Relaxed structures: amorphous Ti59Zr22Hf19 oxide

A learned potential made each cell by melting and quenching, and DFT then relaxed it at 0 K.

A cell of the glass, with its volume free (Hf6O66Ti20Zr7), relaxed in r2SCAN+rVV10:
99
Lattice="10.5507 0 0 0 10.5507 0 0 0 10.5507" pbc="T T T"
Ti 0.647 3.096 0.011
O 4.024 5.858 0.026
O 5.538 0.78 0.111
O 2.318 7.814 0.112
O 4.704 8.769 0.081
O 1.646 4.75 0.195
O 4.842 3.275 0.54
O 7.766 3.039 0.597
O 7.619 8.321 0.708
Ti 9.344 0.304 0.831
O 8.772 5.347 0.864
O 2.215 2.079 1.099
O 10.272 9.433 1.192
Ti 6.398 1.937 1.344
Ti 4.182 4.746 1.543
O 7.53 0.455 1.742
Ti 8.219 6.932 1.748
Ti 3.426 8.222 1.681
O 10.51 3.305 1.827
Ti 8.738 3.904 2.218
O 3.93 6.681 2.423
O 4.207 9.724 2.542
O 9.744 7.329 2.559
O 9.829 0.918 2.698
O 5.588 4.685 2.678
O 5.275 1.892 2.803
O 3.065 3.881 2.753
Hf 1.557 2.278 2.938
O 2.035 8.169 2.929
O 7.686 2.642 3.01
O 6.951 7.622 3.022
O 8.102 5.438 3.19
Zr 0.19 9.296 3.226
O 1.608 0.212 3.337
Ti 8.199 0.891 3.612
Ti 4.648 0.349 3.772
O 1.26 5.637 3.911
O 3.266 1.692 4.057
Ti 2.668 6.64 4.08
O 8.784 9.619 4.062
O 6.476 10.507 4.106
Zr 6.133 6.077 4.195
Hf 4.527 3.44 4.269
O 9.741 3.983 4.278
Hf 9.823 6.119 4.303
Ti 7.16 8.82 4.545
O 4.168 5.63 4.656
O 0.063 7.898 4.766
O 5.367 7.956 4.819
O 0.837 2.013 4.945
O 6.308 4.257 5.216
Ti 2.028 0.499 5.283
O 8.463 1.723 5.383
O 7.894 6.929 5.381
O 3.923 10.224 5.533
O 5.336 1.91 5.622
Ti 9.949 2.911 5.676
O 3.244 3.612 5.718
O 0.89 9.828 5.709
O 2.576 7.541 5.817
O 10.275 6.105 6.289
O 7.096 9.183 6.378
Zr 6.979 2.966 6.575
Zr 4.376 8.186 6.554
Hf 0.657 7.999 6.729
O 0.671 3.736 6.99
O 8.783 3.74 7.006
Ti 4.918 0.796 7.088
O 2.145 1.137 7.105
O 5.884 6.778 7.199
Ti 7.736 7.38 7.234
Hf 2.561 3.211 7.418
O 9.32 8.499 7.428
O 6.715 1.061 7.585
O 10.037 0.644 7.82
Ti 10.229 5.118 7.822
Hf 8.253 10.242 7.879
O 4.456 9.724 7.959
O 4.262 2.053 8.231
O 1.528 9.238 8.239
O 6.352 4.016 8.272
O 8.523 6.014 8.273
O 3.632 7.301 8.379
O 3.245 4.751 8.497
O 0.904 6.401 8.453
Ti 1.106 0.52 8.612
O 6.979 8.693 8.746
Zr 5.112 5.662 8.787
O 1.845 2.403 9.234
Ti 3.252 8.916 9.393
O 9.977 3.988 9.451
Zr 7.883 4.521 9.687
Ti 2.294 6.037 9.729
O 2.667 0.035 9.95
O 8.148 0.028 9.857
O 6.522 5.848 10.164
O 10.516 1.277 10.345
Zr 3.709 1.76 10.275
Ti 6.57 9.412 10.354

A cell of the glass, with its volume free (Hf7O66Ti19Zr7), relaxed in r2SCAN+rVV10:
99
Lattice="10.4445 0 0 0 10.4445 0 0 0 10.4445" pbc="T T T"
Ti 2.414 0.189 0.031
O 6.286 9.827 0.001
O 0.999 1.385 0.078
Zr 6.764 5.302 0.149
Ti 9.868 5.521 0.074
Hf 10.035 10.154 0.082
Ti 7.551 8.467 0.237
Zr 5.424 1.32 0.322
Ti 1.632 3.118 0.308
O 5.763 3.391 0.51
O 4.527 5.654 0.51
Zr 4.738 8.327 0.575
O 8.386 4.074 0.788
O 8.442 6.692 0.909
O 3.968 10.212 0.937
O 0.639 5.961 1.319
O 1.171 9.815 1.424
Ti 8.757 2.494 1.538
O 8.856 9.157 1.478
O 7.003 1.369 1.765
O 0.151 3.142 1.759
O 2.518 3.91 1.818
O 6.233 8.006 1.948
Hf 4.565 4.07 2.036
O 3.556 7.623 2.146
O 4.524 1.992 2.244
O 6.304 5.321 2.312
Ti 9.017 7.596 2.683
O 1.842 1.406 2.778
Zr 1.911 6.515 2.805
O 9.64 0.873 2.945
O 0.3 8.023 3.098
Ti 1.224 3.241 3.28
Hf 5.22 6.933 3.291
Ti 6.315 1.784 3.411
O 8.083 2.956 3.351
O 8.89 5.798 3.385
Hf 0.892 10.042 3.375
O 3.836 5.404 3.599
Ti 3.425 1.303 3.71
O 5.587 3.484 3.934
Ti 7.528 4.816 3.889
O 0.949 4.99 3.854
O 5.084 0.481 4.092
O 8.116 8.341 4.052
O 2.699 10.148 4.411
O 2.935 2.916 4.468
Ti 9.145 1.558 4.59
O 2.145 7.356 4.611
O 0.03 2.864 4.671
O 6.495 6.164 4.73
O 5.119 8.345 4.733
O 7.292 1.16 4.882
O 10.408 0.113 5.152
Ti 10.31 4.792 5.528
Hf 4.247 4.053 5.579
O 8.352 4.404 5.583
Zr 7.001 8.134 5.684
Ti 4.333 9.786 5.66
O 1.884 4.817 6.144
Ti 2.666 6.667 6.15
O 10.092 6.378 6.263
O 4.138 1.2 6.393
O 6.003 3.329 6.449
O 4.319 5.915 6.389
O 6.012 9.857 6.568
O 8.852 1.402 6.671
O 3.266 8.616 6.666
O 8.552 9.013 6.771
Ti 9.954 10.108 6.878
Zr 6.676 1.466 6.957
O 7.471 6.751 7.072
O 10.22 3.785 7.212
Hf 7.334 4.712 7.408
O 0.573 8.663 7.352
O 3.618 3.658 7.566
O 1.68 2.176 7.927
Ti 1.579 3.953 7.879
O 2.218 6.6 7.946
Hf 9.314 7.299 7.916
Ti 3.579 1.714 8.078
O 7.81 2.844 8.31
Ti 2.285 8.544 8.328
O 10.105 0.532 8.527
Ti 9.556 2.338 8.5
O 5.452 1.492 8.676
O 5.804 4.979 8.694
O 3.083 10.38 8.653
O 8.369 5.473 9.007
Zr 3.933 5.67 8.976
O 0.119 6.587 9.299
O 3.717 7.744 9.389
O 8.846 8.777 9.401
O 0.136 3.692 9.616
O 2.412 4.456 9.595
O 1.277 9.221 9.691
O 6.332 7.281 9.937
O 3.336 1.99 10.184
O 8.923 1.491 10.425

A cell of the glass, with its volume free (Hf6O68Ti20Zr8), relaxed in r2SCAN+rVV10:
102
Lattice="10.5281 0 0 0 10.5281 0 0 0 10.5281" pbc="T T T"
Ti 5.024 3.893 0.034
O 2.164 1.357 0.148
O 1.456 9.363 0.235
O 3.908 5.621 0.31
O 6.62 5.965 0.31
O 6.764 3.256 0.477
O 0.166 2.812 0.623
O 1.185 5.136 0.584
Ti 3.037 9.973 0.643
Ti 5.03 7.022 0.717
O 8.328 1.329 0.999
O 5.801 0.765 1.157
Zr 2.134 3.379 1.208
O 9.024 8.704 1.196
O 8.81 4.607 1.258
O 4.062 8.567 1.399
O 4.289 3.049 1.526
Zr 8.25 6.614 1.505
Hf 7.331 9.982 1.647
O 6.592 8.036 1.739
Ti 8.179 2.919 1.883
O 3.257 0.472 2.267
O 10.385 7.023 2.314
O 2.657 4.845 2.676
O 4.765 6.449 2.722
O 0.874 9.714 2.701
Hf 4.979 1.419 2.882
O 1.429 2.445 2.961
Ti 9.986 8.759 3.049
O 6.761 2.512 3.081
Ti 1.243 6.024 3.107
Ti 5.135 8.192 3.277
O 5.909 10.008 3.293
O 8.626 10.167 3.283
Ti 1.726 0.66 3.369
O 9.297 2.976 3.359
O 8.165 6.399 3.514
Ti 4.204 4.934 3.777
O 4.259 3.058 4.054
O 1.993 7.234 4.068
O 6.053 4.881 4.237
Ti 0.208 3.028 4.389
O 0.651 4.84 4.387
O 3.976 8.731 4.587
O 0.18 0.989 4.669
O 6.278 7.788 4.731
O 2.713 0.519 4.815
Ti 6.587 3.154 4.923
O 9.976 8.742 4.897
O 5.308 1.129 5.025
Ti 8.861 0.282 5.129
Ti 7.337 6.179 5.098
O 3.526 5.427 5.418
O 1.985 2.756 5.528
O 7.954 1.844 5.552
Hf 5.631 9.718 5.659
Ti 3.795 2.23 5.842
O 7.798 4.282 5.773
Zr 2.85 7.601 6.018
O 7.683 9.691 5.958
O 10.342 3.367 6.32
O 8.662 6.731 6.311
Zr 1.311 0.497 6.439
O 5.416 3.275 6.392
O 1.007 6.529 6.42
Ti 10.149 7.729 6.447
Zr 1.589 4.52 6.637
O 1.56 9.047 6.554
O 6.073 6.068 6.832
O 9.709 0.39 6.862
O 4.449 8.575 7.038
O 3.449 0.866 7.059
Ti 4.713 4.909 7.236
Hf 8.617 3.026 7.273
O 3.286 3.42 7.398
O 6.039 10.44 7.557
O 3.187 5.994 7.781
O 9.73 8.489 8.077
Hf 8.145 10.057 8.106
O 1.307 1.305 8.314
O 7.111 8.25 8.341
O 7.668 1.59 8.455
O 8.351 4.672 8.488
O 0.957 4.744 8.561
Ti 5.257 9.158 8.608
Zr 7.058 6.257 8.71
Zr 3.271 1.762 8.924
O 9.826 2.693 8.935
O 5.495 4.772 8.852
O 5.171 2.245 9.483
O 1.441 7.231 9.505
O 5.051 7.54 9.52
Ti 2.324 5.731 9.557
O 3.957 10.242 9.551
O 9.744 10.408 9.637
Ti 0.237 1.394 9.853
O 3.05 3.639 9.866
Zr 9.965 4.497 10.003
Hf 10.358 8.394 10.023
O 7.055 10.119 9.99
Ti 6.776 1.522 10.116
O 9.22 6.603 10.1

A cell of the glass, with its volume free (Hf6O66Ti20Zr7), relaxed in r2SCAN+rVV10:
99
Lattice="10.538 0 0 0 10.538 0 0 0 10.538" pbc="T T T"
O 1.8 0.774 0.441
O 2.886 5.806 0.362
O 4.124 8.25 0.417
Ti 3.226 9.937 0.502
Ti 10.251 0.955 0.65
O 0.331 2.763 0.678
O 8.503 1.268 0.795
O 9.837 9.591 0.833
Ti 7.951 10.018 0.852
O 10.399 5.665 0.998
Ti 5.88 8.047 1.023
Zr 6.834 4.613 1.124
Hf 0.189 7.747 1.131
O 6.15 2.721 1.272
O 6.036 10.031 1.31
O 4.116 1.256 1.525
O 5.703 6.266 1.61
O 7.758 8.189 1.646
Ti 3.372 6.789 1.772
O 8.549 4.272 2.19
Zr 0.13 4.001 2.318
O 1.771 7.406 2.348
O 2.871 9.864 2.297
Ti 2.184 1.287 2.398
O 0.18 0.831 2.643
Zr 6.043 1.124 2.723
O 2.123 3.118 2.701
O 4.663 8.023 2.86
O 7.978 10.487 2.88
O 3.7 5.505 3.026
O 9.969 7.819 3.076
O 6.483 4.737 3.42
Ti 8.306 8.551 3.456
O 0.715 5.394 3.58
O 4.906 2.669 3.771
O 9.716 2.869 3.792
Ti 9.401 1.024 3.996
Ti 7.963 3.813 3.98
Hf 5.43 6.463 3.987
O 2.349 0.882 4.129
O 7.403 2.003 4.248
Zr 3.652 9.456 4.218
O 5.275 0.169 4.277
Hf 3.338 3.862 4.292
Ti 0.776 7.002 4.346
O 7.242 7.405 4.281
O 9.01 9.727 4.817
O 2.185 8.105 4.884
O 8.563 4.899 5.279
O 1.64 3.533 5.444
O 4.298 5.38 5.395
O 4.737 7.948 5.389
Ti 5.466 1.971 5.56
O 10.382 1.072 5.681
O 9.884 7.404 5.663
O 3.767 2.486 5.888
O 1.557 5.974 5.871
Hf 1.933 1.553 6.078
O 3.166 10.333 6.05
Zr 3.324 6.923 6.427
O 6.283 3.24 6.533
Ti 9.222 9.052 6.518
Ti 8.7 6.141 6.561
O 5.401 0.715 6.988
Ti 1.234 4.572 7.115
O 8.259 0.153 7.222
O 7.97 7.918 7.243
O 0.657 2.634 7.47
O 0.153 9.326 7.512
Ti 9.69 1.455 7.57
O 9.955 5.409 7.639
O 7.17 5.662 7.595
Ti 3.89 10.267 7.713
O 2.824 3.94 7.808
O 8.637 2.782 7.89
O 3.028 8.619 7.867
O 2.491 1.013 8.043
O 4.687 6.437 8.043
O 5.629 9.132 8.086
O 2.061 6.305 8.208
Ti 6.297 7.376 8.231
Ti 6.736 0.166 8.301
Hf 6.961 3.754 8.341
Hf 1.246 8.11 8.66
O 6.331 1.848 9.163
Zr 3.637 5.073 9.25
O 10.378 1.03 9.255
O 0.85 4.319 9.318
Zr 1.571 2.371 9.39
O 4.28 0.313 9.717
Ti 9.94 5.324 9.736
O 10.209 7.21 9.66
O 7.58 9.831 9.651
O 5.574 4.325 9.802
O 8.218 4.618 10.009
O 6.551 7.296 9.966
O 3.387 3.044 10.15
Ti 4.873 2.059 10.481
O 1.68 8.733 10.486

A cell of the glass, with its volume free (Hf7O66Ti19Zr7), relaxed in r2SCAN+rVV10:
99
Lattice="10.4543 0 0 0 10.4543 0 0 0 10.4543" pbc="T T T"
O 9.2 0.886 0.073
O 9.09 3.819 0.24
O 0.527 9.43 0.18
Ti 2.106 4.02 0.275
O 5.548 3.955 0.326
Zr 6.904 7.827 0.388
Ti 4.638 5.5 0.521
O 3.175 9.627 0.498
O 8.716 8.783 0.706
O 1.944 2.271 1.024
Hf 1.838 8.127 1.122
Ti 8.745 2.346 1.265
O 4.985 7.203 1.338
Ti 4.774 10.133 1.276
O 7.1 1.623 1.498
Ti 5.532 2.53 1.482
Ti 9.869 10.069 1.498
Hf 9.442 5.427 1.649
O 3.207 4.833 1.662
O 0.573 6.673 1.824
O 0.774 4.191 1.973
O 10.184 1.453 2.112
O 7.786 6.618 2.148
O 6.232 9.172 2.149
O 4.352 1.271 2.261
O 1.01 9.314 2.577
O 8.616 3.66 2.7
O 2.889 7.33 2.765
O 5.62 3.418 3.011
Ti 0.975 2.507 3.058
O 3.905 9.518 3.083
Ti 4.925 7.797 3.184
O 8.875 10.071 3.209
Zr 1.905 5.486 3.297
O 5.664 6.154 3.612
O 2.212 1.422 3.666
Ti 7.1 9.908 3.798
O 9.383 5.682 3.941
Ti 7.522 6.571 4.046
O 5.871 0.608 4.243
Ti 4.013 0.968 4.226
Hf 2.189 8.764 4.211
O 9.86 2.154 4.425
O 1.158 3.853 4.441
O 6.571 8.25 4.368
O 3.442 5.1 4.455
Ti 8.738 3.774 4.602
Zr 5.173 4.332 4.688
O 1.164 6.936 4.83
O 7.233 4.974 4.947
Ti 9.669 0.354 4.953
O 3.975 7.764 4.968
O 0.638 9.65 5.228
O 4.322 2.448 5.343
O 3.224 10.163 5.463
O 8.054 10.183 5.552
O 7.579 2.715 5.718
Ti 10.082 6.379 5.712
O 8.64 7.439 5.667
O 9.724 4.495 6.139
Ti 0.894 3.317 6.432
O 2.082 1.924 6.487
O 10.195 1.025 6.597
O 6.186 7.238 6.711
Ti 4.18 8.214 6.682
O 5.23 4.332 6.967
Zr 1.638 10.393 6.987
O 2.209 4.417 7.082
Zr 7.573 8.841 7.12
O 2.369 8.408 7.226
Ti 6.953 3.233 7.317
O 5.471 9.477 7.321
Hf 3.731 2.727 7.402
O 10.439 6.408 7.669
O 4 6.623 7.658
O 7.526 5.019 7.893
Ti 5.861 5.96 7.885
O 9.673 9.342 7.93
O 5.625 2.084 7.971
O 3.564 0.645 8.138
O 0.099 3.034 8.094
O 7.434 0.211 8.29
Hf 2.07 6.205 8.278
Zr 9.416 1.066 8.499
O 8.197 2.751 8.543
Ti 5.611 0.294 8.717
O 1.048 0.633 8.823
Hf 9.398 4.594 8.797
O 7.773 7.921 8.883
O 2.963 2.951 9.304
Hf 9.844 8.054 9.463
O 0.918 4.863 9.636
O 3.331 5.429 9.739
O 5.896 6.335 9.698
O 1.419 7.447 9.697
Zr 2.607 1.026 10.031
O 5.776 9.405 10.139
O 9.126 6.229 10.207
O 4.811 1.158 10.397

A cell of the glass, with its volume free (Hf6O68Ti20Zr8), relaxed in r2SCAN+rVV10:
102
Lattice="10.647 0 0 0 10.647 0 0 0 10.647" pbc="T T T"
O 10.499 8.077 0.065
O 9 10.527 0.067
O 4.771 2.857 0.184
O 7.163 3.993 0.505
Zr 6.606 10.43 0.519
O 3.027 8.096 0.616
Zr 3.519 1.315 0.796
O 10.112 4.511 0.772
O 1.641 2.208 0.862
O 1.212 6.214 0.904
Ti 9.857 6.378 0.866
Ti 1.5 4.43 0.965
O 5.5 8.297 1.069
Zr 8.802 3.01 1.21
Ti 5.292 4.402 1.328
O 3.365 4.546 1.664
O 7.915 9.2 1.66
O 7.588 1.275 1.803
O 2.542 10.471 1.807
O 5.139 0.331 1.979
O 10.149 1.659 2.024
Ti 9.037 0.095 2.202
O 8.996 6.691 2.308
O 6.212 5.667 2.366
Hf 3.966 9.062 2.434
Ti 1.206 0.984 2.505
Hf 7.047 7.519 2.467
O 0.155 9.997 2.553
O 1.13 3.987 2.784
O 3.284 2.103 2.891
O 5.642 3.363 2.956
O 8.799 3.916 3.16
Ti 2.884 3.874 3.498
O 2.85 7.896 3.499
O 5.699 8.571 3.554
Hf 5.334 1.45 3.783
O 8.901 0.33 3.968
Zr 7.094 4.629 4.039
O 1.204 0.837 4.343
O 0.6 6.161 4.282
O 7.285 6.693 4.305
O 9.296 8.451 4.262
O 4.115 10.367 4.327
O 3.574 5.417 4.361
Ti 10.516 9.843 4.468
Zr 10.474 4.278 4.627
O 6.553 0.255 4.897
Ti 1.898 7.163 4.851
O 1.774 3.442 4.982
O 6.906 2.667 5.136
Ti 5.447 9.454 5.242
O 4.189 2.305 5.315
O 9.639 2.579 5.443
Ti 8.507 7.47 5.497
O 1.07 8.768 5.465
Ti 8.448 1.302 5.631
O 5.925 4.964 5.708
O 8.938 5.445 5.653
Zr 2.317 1.721 5.932
Ti 4.333 5.99 5.957
O 4.912 7.678 6.037
O 9.97 10.564 6.089
O 7.295 8.615 6.343
O 2.515 6.497 6.512
Zr 5.537 3.2 6.645
O 0.505 4.686 6.716
O 9.84 7.584 6.891
O 2.286 10.611 6.937
O 5.167 9.945 7.105
O 3.993 4.537 7.231
O 8.139 1.266 7.439
Ti 9.905 5.775 7.411
Hf 0.469 9.464 7.38
O 1.855 2.718 7.676
O 4.658 1.703 7.915
Ti 6.214 8.445 7.875
Hf 2.125 4.914 7.973
O 6.384 6.674 8.223
O 0.223 0.733 8.42
Hf 3.63 10.255 8.434
O 6.35 3.608 8.484
O 8.821 4.889 8.507
O 9.398 9.446 8.53
O 0.613 6.316 8.739
O 1.862 8.92 8.829
O 4.526 8.469 8.943
Ti 9.085 0.879 8.995
Ti 1.123 2.114 9.399
Ti 5.674 2.129 9.377
O 3.018 6.319 9.412
Zr 7.166 5.325 9.473
O 7.027 9.126 9.478
O 2.534 0.926 9.631
O 7.21 1.307 9.845
O 1.653 3.97 9.775
O 9.819 2.321 9.963
Ti 1.587 7.435 9.967
O 4.856 0.29 10.087
Ti 8.879 8.763 10.085
Ti 4.394 7.321 10.343
O 8.282 6.848 10.453
O 5.322 5.699 10.597
